Relaxed crystal structures

Mn3Ni (P4/mmm), relaxed in r2SCAN:
{"group": "P4/mmm", "cell": {"a": 2.972, "c": 12.253}, "sites": [["Mn", "1c", 0.5, 0.5, 0], ["Ni", "2g", 0, 0, 0.1175], ["Mn", "2h", 0.5, 0.5, 0.2338], ["Mn", "2g", 0, 0, 0.3616], ["Mn", "1d", 0.5, 0.5, 0.5]]}
